Relaxed surfaces of Na2Sn3S4 (R-3m)

Miller indices refer to the conventional cell with roughly a = 8.7 Å, c = 10.7 Å. A slab's termination, or an adsorbate's site, needn't be the most stable one. Unless it was free, the lattice is the bulk crystal's, which may come from another functional.

A (01-11) slab (12 Na, 24 S and 18 Sn atoms), relaxed in r2SCAN+rVV10 with the first 26 atoms held:
54
Lattice="8.5414 0 0 -4.2707 12.4992 0 0 0 27.7391" pbc="T T F"
S 0 5.309 11.385
S 4.271 5.309 11.385
Sn -2.135 11.558 11.385
Sn 2.135 11.558 11.385
Na 0 1.52 11.662
Sn 4.271 2.496 12.379
S -2.135 8.746 12.379
S 2.135 8.746 12.379
Na 0 3.472 13.096
Sn 2.135 5.933 13.373
Sn 6.406 5.933 13.373
S 0 12.182 13.373
S 4.271 12.182 13.373
Na 4.271 8.393 13.65
S 2.135 3.12 14.366
S 6.406 3.12 14.366
Sn 0 9.37 14.366
Na 4.271 10.346 15.083
Sn 2.135 0.307 15.36
Sn 6.406 0.307 15.36
S 0 6.557 15.36
S 4.271 6.557 15.36
Na 4.271 2.768 15.637
Sn 0 3.744 16.354
S -2.135 9.994 16.354
S 2.135 9.994 16.354
Na -0.729 7.229 7.326
S -0.111 4.581 7.498
Sn -0.172 2.023 8.03
S 1.522 7.815 8.612
Na 4.24 0.624 8.683
Sn 1.643 5.407 9.153
Na 3.828 3.522 9.388
S 1.801 1.773 9.598
Sn 6.543 5.113 9.747
S 4.047 10.886 9.724
S 6.401 2.506 9.831
S -0.031 10.898 9.946
Sn 3.718 8.413 10.183
Na -0.041 8.295 10.801
Sn 1.714 7.485 17.33
Sn -1.985 7.584 17.259
S -0.19 0.827 17.592
S 4.047 0.931 17.662
Na 4.126 5.364 17.796
S 6.481 4.075 17.916
Na 0.025 10.637 18.058
S 1.782 4.04 18.273
Sn 3.641 10.669 18.618
S -0.124 8.023 18.881
Sn 1.918 1.74 19.034
Sn 6.289 1.894 19.03
S 1.888 11.206 20.125
Na 4.149 0.223 20.745
